Relaxed structures from a DFT study of these cases:
- HfCl4 adsorbed on a full inhibitor layer of butylamine (bound by BuNH2 + OH* → C4H10N* + H2O; 4.2 per nm²) on amorphous HfO2 with 6.7 OH per nm²
- the reaction HfCl4 → HfCl3* + Cl* at a full inhibitor layer of butylamine (bound by BuNH2 + OH* → C4H10N* + H2O; 4.2 per nm²) on amorphous HfO2 with 6.7 OH per nm²
- the reaction O-H* + HfCl4 → O-HfCl3* + HCl at a full inhibitor layer of butylamine (bound by BuNH2 + OH* → C4H10N* + H2O; 4.2 per nm²) on amorphous HfO2 with 6.7 OH per nm²
- the reaction [C4H10N]* + HfCl4 → Cl* + [C4H10N]HfCl3 at a full inhibitor layer of butylamine (bound by BuNH2 + OH* → C4H10N* + H2O; 4.2 per nm²) on amorphous HfO2 with 6.7 OH per nm²
- HfCl4 adsorbed on a full inhibitor layer of butylamine (bound by BuNH2 + OH* → C4H10N* + H2O; 4.2 per nm²), less one molecule per cell, on amorphous HfO2 with 6.7 OH per nm²
- the reaction HfCl4 → HfCl3* + Cl* at a full inhibitor layer of butylamine (bound by BuNH2 + OH* → C4H10N* + H2O; 4.2 per nm²), less one molecule per cell, on amorphous HfO2 with 6.7 OH per nm²
- the reaction [C4H10N]* + HfCl4 → Cl* + [C4H10N]HfCl3 at a full inhibitor layer of butylamine (bound by BuNH2 + OH* → C4H10N* + H2O; 4.2 per nm²), less one molecule per cell, on amorphous HfO2 with 6.7 OH per nm²
- the reaction O-H* + HfCl4 → O-HfCl3* + HCl at a full inhibitor layer of butylamine (bound by BuNH2 + OH* → C4H10N* + H2O; 4.2 per nm²), less one molecule per cell, on amorphous HfO2 with 6.7 OH per nm²

They can include metastable forms and reference structures, such as a clean host or a free molecule. Learned potentials proposed many of the starting structures, and made any amorphous part.

A slab (C16Cl4H50Hf29N4O59), relaxed in r2SCAN+rVV10 with the first 49 atoms held:
162
Lattice="11.0452 0 0 -0.3012 10.8186 0 0 0 30" pbc="T T F"
H 3.936 6.808 6
O 4.147 7.473 6.655
H 0.503 1.544 7.021
H 2.618 3.776 7.005
O 1.034 0.885 7.479
O 1.971 3.436 7.627
H 6.892 8.544 7.691
O 1.544 9.102 7.87
O 9.528 8.735 8.066
Hf 3.057 7.979 8.209
H 4.377 10.627 8.22
O 2.018 6.307 8.3
O 4.565 9.685 8.312
O 6.901 8.257 8.61
Hf -0.088 9.996 8.559
O 10.165 4.413 8.75
Hf 2.333 1.742 8.914
O 4.261 1.958 8.916
Hf 1.026 4.792 8.981
H 6.879 6.044 8.958
O 9.872 0.572 9.287
O 6.962 5.309 9.578
O 7.571 2.533 9.751
Hf 8.725 8.243 9.782
O 1.72 0.124 9.932
Hf 5.617 9.168 10.042
O 1.548 3.061 10.13
Hf 8.717 4.309 10.109
O 3.958 7.954 10.117
Hf 5.618 2.347 10.356
O 9.403 6.454 10.389
O 10.53 9.066 10.431
O 5.564 0.263 10.567
Hf 8.797 1.012 10.78
O 7.66 9.826 10.836
O 0.983 5.385 10.872
O 5.046 4.194 10.951
O 6.887 7.56 10.973
O 9.74 2.813 11.216
Hf 6.206 5.764 11.69
O 1.466 8.172 11.661
Hf 0.733 10.249 11.7
Hf -0.152 6.857 11.828
Hf 0.517 3.438 11.92
O 7.726 4.499 11.956
O 4.279 2.079 12.061
O 6.846 1.814 12.203
Hf 3.387 7.977 12.179
O 5.192 9.052 12.168
O 9.954 0.177 12.262
O 0.983 1.486 12.315
O 4.162 6.101 12.342
O 2.809 10.163 12.522
Hf 5.153 0.289 12.636
O 10.273 5.04 12.565
Hf 3.995 3.984 12.715
Hf 7.378 8.694 12.747
O 9.41 8.088 12.77
O 2.103 3.904 13.307
O 6.717 6.888 13.481
O 6.688 10.463 13.492
Hf 7.432 3.11 13.635
O 5.678 4.194 13.671
O 0.436 9.911 13.693
O 0.425 6.8 13.906
Hf 10.78 1.079 13.98
O -0.061 3.166 14.144
O 8.846 1.747 14.225
O 3.022 8.098 14.261
O 4.422 0.179 14.514
Hf 10.168 5.094 14.546
O 8.243 4.719 14.7
Hf 10.154 8.636 14.721
Hf 2.249 10.11 14.731
O 7.959 8.779 14.818
O 1.643 1.187 14.971
H 5.819 4.907 14.955
Hf 7.921 0.146 15.141
O 6.571 1.876 15.173
Hf 1.801 3.245 15.318
O 3.142 5.267 15.409
Hf 7.466 6.737 15.401
Hf 1.851 6.852 15.37
O 9.631 10.537 15.364
O 3.796 2.771 15.54
O 9.486 6.853 15.531
O 0.935 8.667 15.804
O 0.625 5.029 15.927
O 5.95 5.326 15.887
Hf 4.955 1.219 16.174
O 6.224 10.552 16.623
Hf 4.361 4.521 16.849
H 6.195 9.561 16.807
N 3.132 10.481 16.812
H 3.657 9.625 17.011
Cl -0.008 2.433 17.086
N 6.694 7.779 17.07
O 2.355 3.921 17.514
O 1.767 6.624 17.472
H 5.879 7.336 17.49
H 1.201 10.279 17.688
Cl 9.061 4.897 17.821
N 5.097 2.605 17.899
H 7.197 2.562 17.944
H 8.057 9.183 17.903
C 2.189 10.689 17.933
H 1.572 7.4 18.015
H 2.328 0.948 18.067
Hf 0.453 5.022 18.062
H 2.296 3.238 18.201
C 7.601 8.214 18.161
H 8.435 7.516 18.303
N 4.617 5.662 18.509
H 4.359 2.496 18.598
C 6.373 2.66 18.659
H 5.627 5.75 18.65
H 8.953 0.636 19.136
H 6.496 3.642 19.134
H 2.847 9 19.08
H 6.406 0.596 19.244
H 9.17 2.385 19.152
C 2.679 10.078 19.234
H 6.019 9.05 19.356
C 6.856 8.346 19.48
H 3.66 10.499 19.493
H 2.878 5.954 19.617
Cl -0.064 6.865 19.592
C 6.45 1.58 19.729
H 6.401 7.376 19.717
C 8.992 1.517 19.786
C 3.959 6.035 19.751
Cl 0.948 3.722 20.049
H 4.156 7.09 19.994
H 0.725 9.878 20.097
H 9.863 1.412 20.434
H 5.559 1.663 20.366
H 8.204 9.719 20.444
C 1.704 10.272 20.389
H 1.867 0.526 20.568
C 7.707 1.67 20.59
H 4.134 4.124 20.709
C 7.722 8.762 20.66
H 8.529 8.034 20.785
C 4.371 5.172 20.936
H 7.721 2.631 21.115
H 5.462 5.225 21.064
H 7.652 0.899 21.363
H 2.264 8.501 21.5
C 2.176 9.579 21.659
H 6.094 9.591 21.833
C 6.906 8.866 21.942
H 3.154 9.954 21.973
H 2.595 5.559 22.071
C 3.679 5.584 22.228
H 6.452 7.903 22.193
H 3.936 6.624 22.457
H 1.478 9.735 22.483
H 7.519 9.175 22.79
H 3.772 3.651 23.202
C 4.053 4.688 23.401
H 5.13 4.711 23.585
H 3.551 4.997 24.32

A slab (C16H50Hf28N4O59), relaxed in r2SCAN+rVV10 with the first 49 atoms held:
157
Lattice="11.0452 0 0 -0.3012 10.8186 0 0 0 30" pbc="T T F"
H 3.936 6.808 6
O 4.147 7.473 6.655
H 0.503 1.544 7.021
H 2.618 3.776 7.005
O 1.034 0.885 7.479
O 1.971 3.436 7.627
H 6.892 8.544 7.691
O 1.544 9.102 7.87
O 9.528 8.735 8.066
Hf 3.057 7.979 8.209
H 4.377 10.627 8.22
O 2.018 6.307 8.3
O 4.565 9.685 8.312
O 6.901 8.257 8.61
Hf -0.088 9.996 8.559
O 10.165 4.413 8.75
Hf 2.333 1.742 8.914
O 4.261 1.958 8.916
Hf 1.026 4.792 8.981
H 6.879 6.044 8.958
O 9.872 0.572 9.287
O 6.962 5.309 9.578
O 7.571 2.533 9.751
Hf 8.725 8.243 9.782
O 1.72 0.124 9.932
Hf 5.617 9.168 10.042
O 1.548 3.061 10.13
Hf 8.717 4.309 10.109
O 3.958 7.954 10.117
Hf 5.618 2.347 10.356
O 9.403 6.454 10.389
O 10.53 9.066 10.431
O 5.564 0.263 10.567
Hf 8.797 1.012 10.78
O 7.66 9.826 10.836
O 0.983 5.385 10.872
O 5.046 4.194 10.951
O 6.887 7.56 10.973
O 9.74 2.813 11.216
Hf 6.206 5.764 11.69
O 1.466 8.172 11.661
Hf 0.733 10.249 11.7
Hf -0.152 6.857 11.828
Hf 0.517 3.438 11.92
O 7.726 4.499 11.956
O 4.279 2.079 12.061
O 6.846 1.814 12.203
Hf 3.387 7.977 12.179
O 5.192 9.052 12.168
O 9.975 0.181 12.258
O 4.173 6.12 12.348
O 1.006 1.494 12.357
O 2.798 10.191 12.541
Hf 5.145 0.292 12.633
O 10.283 5.034 12.596
Hf 7.376 8.687 12.746
Hf 4.043 3.961 12.816
O 9.408 8.104 12.79
O 2.075 4.001 13.158
O 6.74 6.892 13.46
O 6.7 10.463 13.479
Hf 7.476 3.153 13.584
O 5.801 4.318 13.626
O 0.447 9.919 13.728
O 0.396 6.856 13.902
Hf 10.791 1.071 13.993
O -0.047 3.153 14.213
O 3.004 8.122 14.247
O 8.861 1.753 14.256
O 4.469 0.08 14.545
Hf 10.243 5.138 14.581
Hf 10.155 8.619 14.736
O 8.297 4.698 14.844
Hf 2.251 10.098 14.763
O 3.874 2.812 14.883
O 7.934 8.756 14.857
H 5.717 5.019 14.963
Hf 7.895 0.16 15.127
O 1.573 1.23 15.104
O 6.548 1.895 15.057
Hf 1.882 3.349 15.119
O 3.21 5.25 15.138
Hf 1.896 6.819 15.348
Hf 7.489 6.69 15.382
O 9.613 10.532 15.381
O 9.514 6.842 15.592
O 0.755 5.013 15.841
O 5.828 5.474 15.873
O 0.957 8.626 15.855
Hf 4.846 1.476 15.974
O 6.216 10.763 16.677
N 3.112 10.673 16.82
H 9.363 2.748 16.887
H 7.284 3.271 16.896
Hf 4.182 4.923 16.945
H 6.119 9.849 16.992
H 3.772 9.917 17.024
O 2.601 3.442 17.184
O 2.846 6.639 17.204
N 7.066 7.474 17.278
H 8.58 8.905 17.41
H 9.58 1.138 17.596
N 5.319 3.05 17.562
H 1.662 0.593 17.657
C 9.682 2.213 17.786
C 6.752 3.324 17.846
H 1.912 3.712 17.801
H 10.751 2.401 17.919
H 6.443 6.936 17.875
H 9.454 6.592 18.002
H 2.693 7.095 18.034
C 2.178 10.746 17.952
C 8.05 8.202 18.07
H 1.719 9.762 18.125
H 6.89 4.356 18.202
H 4.866 2.805 18.444
H 10.721 8.689 18.45
H 7.203 1.345 18.565
C 9.103 7.317 18.744
N 4.69 5.664 18.823
H 4.49 7.746 18.817
H 7.571 8.835 18.836
C 7.379 2.384 18.865
C 8.882 2.632 19.017
H 3.357 1.485 19.145
H 0.663 6.465 19.057
C 3.126 0.417 19.245
H 9.054 3.695 19.224
C 10.302 8.094 19.272
H 5.256 5.046 19.397
H 3.782 10.716 19.378
C 4.485 6.915 19.537
H 0.296 0.511 19.595
H 8.639 6.739 19.554
H 6.883 2.523 19.834
C 0.333 7.171 19.827
H 9.253 2.083 19.887
H 3.504 6.946 20.044
H 9.985 8.808 20.042
H 6.541 7.041 20.121
H 1.038 1.981 20.228
H 1.207 7.726 20.178
H 5.589 9.327 20.266
C 0.909 0.908 20.406
C 2.258 0.202 20.482
C 5.559 7.209 20.576
H 1.794 9.945 20.618
H -0.043 6.583 20.669
C 5.494 8.633 21.11
H 0.347 0.791 21.334
H 2.803 0.543 21.368
H 5.474 6.494 21.404
H 4.506 8.82 21.548
H 7.573 8.77 21.695
C 6.583 8.929 22.131
H 6.536 9.961 22.484
H 6.496 8.273 23.001

A slab (C16Cl4H50Hf29N4O59), relaxed in r2SCAN+rVV10 with the first 49 atoms held:
162
Lattice="11.0452 0 0 -0.3012 10.8186 0 0 0 30" pbc="T T F"
H 3.936 6.808 6
O 4.147 7.473 6.655
H 0.503 1.544 7.021
H 2.618 3.776 7.005
O 1.034 0.885 7.479
O 1.971 3.436 7.627
H 6.892 8.544 7.691
O 1.544 9.102 7.87
O 9.528 8.735 8.066
Hf 3.057 7.979 8.209
H 4.377 10.627 8.22
O 2.018 6.307 8.3
O 4.565 9.685 8.312
O 6.901 8.257 8.61
Hf -0.088 9.996 8.559
O 10.165 4.413 8.75
Hf 2.333 1.742 8.914
O 4.261 1.958 8.916
Hf 1.026 4.792 8.981
H 6.879 6.044 8.958
O 9.872 0.572 9.287
O 6.962 5.309 9.578
O 7.571 2.533 9.751
Hf 8.725 8.243 9.782
O 1.72 0.124 9.932
Hf 5.617 9.168 10.042
O 1.548 3.061 10.13
Hf 8.717 4.309 10.109
O 3.958 7.954 10.117
Hf 5.618 2.347 10.356
O 9.403 6.454 10.389
O 10.53 9.066 10.431
O 5.564 0.263 10.567
Hf 8.797 1.012 10.78
O 7.66 9.826 10.836
O 0.983 5.385 10.872
O 5.046 4.194 10.951
O 6.887 7.56 10.973
O 9.74 2.813 11.216
Hf 6.206 5.764 11.69
O 1.466 8.172 11.661
Hf 0.733 10.249 11.7
Hf -0.152 6.857 11.828
Hf 0.517 3.438 11.92
O 7.726 4.499 11.956
O 4.279 2.079 12.061
O 6.846 1.814 12.203
Hf 3.387 7.977 12.179
O 5.192 9.052 12.168
O 9.974 0.184 12.258
O 1.011 1.495 12.358
O 4.169 6.135 12.352
Hf 5.146 0.304 12.65
O 10.28 5.041 12.599
O 2.794 10.186 12.565
Hf 4.042 3.95 12.797
O 9.412 8.104 12.798
Hf 7.374 8.691 12.754
O 2.066 4.091 13.155
O 6.749 6.892 13.466
O 6.69 10.467 13.493
Hf 7.426 3.166 13.599
O 5.785 4.382 13.623
O 0.434 9.911 13.733
O 0.415 6.843 13.915
Hf 10.762 1.066 13.989
O -0.044 3.144 14.177
O 8.831 1.768 14.28
O 3.01 8.096 14.268
O 4.458 0.107 14.568
O 3.856 2.791 14.631
Hf 10.258 5.127 14.583
Hf 10.136 8.623 14.744
O 8.298 4.7 14.847
Hf 2.25 10.098 14.754
O 7.921 8.748 14.853
O 6.471 1.922 15.021
Hf 7.849 0.193 15.147
O 1.557 1.219 15.082
Hf 1.891 3.322 15.06
H 5.569 5.157 15.068
O 3.232 5.191 15.332
Hf 7.503 6.657 15.372
Hf 1.894 6.822 15.379
O 9.578 10.542 15.372
O 9.521 6.827 15.58
O 0.787 4.977 15.832
O 0.954 8.602 15.868
Hf 4.719 1.593 15.958
O 5.738 5.585 15.967
O 6.457 0.089 16.704
H 9.577 3.023 16.702
H 7.379 3.372 16.712
N 3.062 10.728 16.804
O 2.945 3.038 16.954
H 3.742 10 17.036
Hf 4.128 4.949 17.105
O 2.853 6.696 17.289
N 7.281 7.436 17.313
H 8.896 8.831 17.251
H 6.081 10.131 17.267
H 10.019 1.467 17.411
H 6.36 7.791 17.538
H 1.543 0.576 17.563
C 9.977 2.546 17.602
N 5.475 3.175 17.553
H -0.042 2.901 17.736
C 6.935 3.422 17.705
H 2.512 2.771 17.774
C 2.076 10.769 17.896
C 8.315 8.228 17.973
H 1.649 9.769 18.046
H 7.125 4.447 18.055
H 9.651 6.571 18.058
H 2.548 7.106 18.103
H 7.567 1.448 18.308
H 5.147 2.711 18.408
H -0.083 8.66 18.448
H 4.677 7.999 18.495
H 6.157 6.063 18.6
C 7.656 2.481 18.661
C 9.297 7.353 18.74
H 7.876 8.969 18.656
C 9.126 2.863 18.827
N 5.182 5.97 18.918
H 9.193 3.932 19.057
C 2.953 0.448 19.213
H 3.182 1.52 19.155
H 0.762 6.409 19.233
C 10.492 8.122 19.279
C 4.806 7.345 19.37
H 3.616 10.776 19.371
H 0.127 0.544 19.473
Cl 2.733 4.451 19.493
H 5.724 9.952 19.487
H 7.172 2.516 19.64
H 8.773 6.837 19.554
H 9.533 2.34 19.695
H 3.816 7.306 19.847
C 0.458 7.192 19.933
H 6.826 7.722 19.972
H 10.161 8.885 19.994
H 0.852 1.99 20.185
C 0.712 0.913 20.319
H 1.353 7.719 20.275
C 5.824 7.968 20.326
C 2.055 0.205 20.421
C 5.692 9.476 20.478
H 1.593 9.945 20.533
Hf 4.927 4.759 20.709
H 0.033 6.686 20.803
H 4.713 9.725 20.902
H 7.78 9.852 20.924
Cl 4.914 2.437 21.122
H 0.115 0.768 21.221
Cl 7.22 4.962 21.218
H 2.577 0.538 21.322
H 5.742 7.514 21.319
C 6.795 10.06 21.351
H 6.992 0.322 21.452
H 6.771 9.623 22.351
Cl 3.926 5.815 22.519

A slab (C12ClH40Hf28N3O59), relaxed in r2SCAN+rVV10 with the first 49 atoms held:
143
Lattice="11.0452 0 0 -0.3012 10.8186 0 0 0 30" pbc="T T F"
H 3.936 6.808 6
O 4.147 7.473 6.655
H 0.503 1.544 7.021
H 2.618 3.776 7.005
O 1.034 0.885 7.479
O 1.971 3.436 7.627
H 6.892 8.544 7.691
O 1.544 9.102 7.87
O 9.528 8.735 8.066
Hf 3.057 7.979 8.209
H 4.377 10.627 8.22
O 2.018 6.307 8.3
O 4.565 9.685 8.312
O 6.901 8.257 8.61
Hf -0.088 9.996 8.559
O 10.165 4.413 8.75
Hf 2.333 1.742 8.914
O 4.261 1.958 8.916
Hf 1.026 4.792 8.981
H 6.879 6.044 8.958
O 9.872 0.572 9.287
O 6.962 5.309 9.578
O 7.571 2.533 9.751
Hf 8.725 8.243 9.782
O 1.72 0.124 9.932
Hf 5.617 9.168 10.042
O 1.548 3.061 10.13
Hf 8.717 4.309 10.109
O 3.958 7.954 10.117
Hf 5.618 2.347 10.356
O 9.403 6.454 10.389
O 10.53 9.066 10.431
O 5.564 0.263 10.567
Hf 8.797 1.012 10.78
O 7.66 9.826 10.836
O 0.983 5.385 10.872
O 5.046 4.194 10.951
O 6.887 7.56 10.973
O 9.74 2.813 11.216
Hf 6.206 5.764 11.69
O 1.466 8.172 11.661
Hf 0.733 10.249 11.7
Hf -0.152 6.857 11.828
Hf 0.517 3.438 11.92
O 7.726 4.499 11.956
O 4.279 2.079 12.061
O 6.846 1.814 12.203
Hf 3.387 7.977 12.179
O 5.192 9.052 12.168
O 9.976 0.179 12.257
O 4.173 6.118 12.349
O 1.004 1.493 12.355
O 2.797 10.188 12.541
Hf 5.155 0.294 12.636
O 10.287 5.036 12.6
Hf 7.377 8.683 12.747
Hf 4.044 3.959 12.814
O 9.409 8.103 12.791
O 2.078 3.989 13.155
O 6.741 6.891 13.463
O 6.706 10.46 13.477
Hf 7.481 3.15 13.587
O 5.801 4.323 13.632
O 0.447 9.917 13.729
O 0.4 6.86 13.904
Hf 10.789 1.069 13.99
O -0.048 3.154 14.215
O 3.003 8.117 14.248
O 8.864 1.754 14.252
O 4.468 0.08 14.538
Hf 10.246 5.141 14.586
Hf 10.154 8.62 14.737
O 8.298 4.702 14.84
Hf 2.257 10.105 14.758
O 3.879 2.82 14.907
H 5.739 5.015 14.919
O 7.936 8.756 14.857
O 6.547 1.886 15.039
Hf 7.896 0.16 15.129
O 1.574 1.228 15.096
Hf 1.874 3.338 15.117
O 3.208 5.232 15.12
Hf 7.492 6.702 15.396
Hf 1.891 6.838 15.361
O 9.614 10.533 15.378
O 9.517 6.844 15.596
O 0.768 5.023 15.838
O 5.82 5.478 15.848
O 0.958 8.622 15.859
Hf 4.857 1.466 15.99
O 6.213 10.766 16.67
H 9.373 2.808 16.795
H 7.295 3.335 16.834
N 3.11 10.677 16.814
Hf 4.178 4.894 16.863
H 3.749 9.906 17.029
H 6.119 9.863 17.012
O 2.606 3.441 17.171
O 2.957 6.657 17.167
N 7.062 7.481 17.283
H 8.605 8.889 17.399
N 5.344 3.044 17.516
H 9.674 1.245 17.574
H 1.713 0.703 17.661
C 9.73 2.331 17.713
H 10.791 2.576 17.818
C 6.768 3.375 17.786
H 1.944 3.709 17.819
H 6.398 7.03 17.905
C 2.167 10.781 17.939
H 9.39 6.534 18.033
H 2.913 7.046 18.044
H 6.86 4.407 18.148
C 8.062 8.205 18.068
H 1.629 9.832 18.068
H 4.903 2.874 18.42
H 10.727 8.632 18.359
H 7.291 1.419 18.532
C 7.436 2.469 18.811
C 9.093 7.303 18.753
H 7.587 8.851 18.822
C 8.93 2.774 18.935
H 0.648 6.386 18.884
H 9.066 3.85 19.094
H 3.507 1.377 19.183
Cl 4.617 5.567 19.218
C 10.346 8.046 19.204
C 3.134 0.347 19.256
H 3.711 10.526 19.408
H 0.312 0.761 19.537
H 8.625 6.783 19.597
C 0.391 7.093 19.68
H 9.331 2.278 19.823
H 6.946 2.614 19.781
H 1.303 7.621 19.97
H 10.102 8.764 19.996
H 1.217 2.141 20.166
C 0.956 1.094 20.353
C 2.207 0.23 20.463
H 0.063 6.508 20.543
H 1.61 10.001 20.585
H 0.369 1.059 21.272
H 2.762 0.5 21.366

A molecule (C4Cl3H10HfN), relaxed in r2SCAN+rVV10:
19
C4Cl3H10HfN
C 2.393 1.462 0.464
C 1.146 0.588 0.486
C 0.969 -0.2 -0.805
C -0.266 -1.093 -0.826
N -1.522 -0.344 -0.754
H 3.293 0.86 0.322
H 2.349 2.187 -0.351
H 2.507 2.016 1.397
H 1.195 -0.112 1.327
H 0.262 1.207 0.66
H 1.848 -0.831 -0.975
H 0.919 0.491 -1.657
H -0.261 -1.721 -1.725
H -0.228 -1.781 0.029
H -1.609 0.324 -1.512
Hf -2.903 -0.659 0.616
Cl -1.921 -0.335 2.704
Cl -4.625 0.829 0.177
Cl -3.546 -2.889 0.423
